Orthorhombic RaMg2S3 from first principles

The starting structure is a guess, made by putting other elements into another crystal's structure, with its cell estimated from like compounds, by learned potentials and a fit to DFT's volumes.

The DFT code relaxed the cell in HSE06, with the DFT code's soft PAW datasets, plane waves to 540 eV, Gaussian smearing of 0.02 eV. A copy was also relaxed with r2SCAN, the machine-learned potential PET-MAD-S 1.6 and r2SCAN+D4.

Computing times, on virtual CPUs of a shared AMD EPYC server
Method | k-points | One run
HSE06 | 6×6×6 | 55 s on 4 CPUs
r2SCAN | 6×6×6 | 57 s on 1 CPU
r2SCAN+D4 | 6×6×6 | 31 s on 1 CPU
HISS | 3×3×3 | 45 s on 1 CPU
PET-MAD-S 1.6 | n/a | under 1 s on 1 CPU
One run is the wall time to compute the 6-atom cell from scratch, at fixed geometry with those k-points, plus any analysis of its bands, orbitals and charges, which differs between methods.

Spin-orbit coupling is left out of the properties listed below, though the crystal holds Ra. The formation energy's elemental references include the S8 molecule.

Property | HSE06 | r2SCAN | PET-MAD-S 1.6 | r2SCAN+D4
Band gap (eV) | 3.16 | 2.68 | n/a | 2.65
Formation energy (eV/atom) | −1.767 | −1.888 | −1.923 | n/a
Volume per atom (Å³) | 23.76 | 23.92 | 24.10 | 23.65
Bulk modulus (GPa) | n/a | n/a | 57 | n/a
Harmonic-mean electron mass (m_e) | n/a | 0.444 | n/a | 0.440
Harmonic-mean hole mass (m_e) | n/a | 0.52 | n/a | 0.52

In HSE06 the gap is indirect.

At 0 K, PBEsol in a DFT program finds no imaginary vibration at the zone centre.

The crystal is orthorhombic (Immm). Its primitive cell in extended XYZ format, in Å:
6
Lattice="-4.1898 0 0 0 5.2382 0 2.0949 -2.6191 -6.4954" pbc="T T T"
Mg -2.095 2.619 -2.471
Mg 0 0 -4.025
S -2.095 2.619 0
S 0 2.619 -3.844
S -2.095 0 -2.652
Ra 0 0 0

Ra has 8 S at 3.35 to 3.38 Å; Mg has 5 S at 2.47 to 2.63 Å.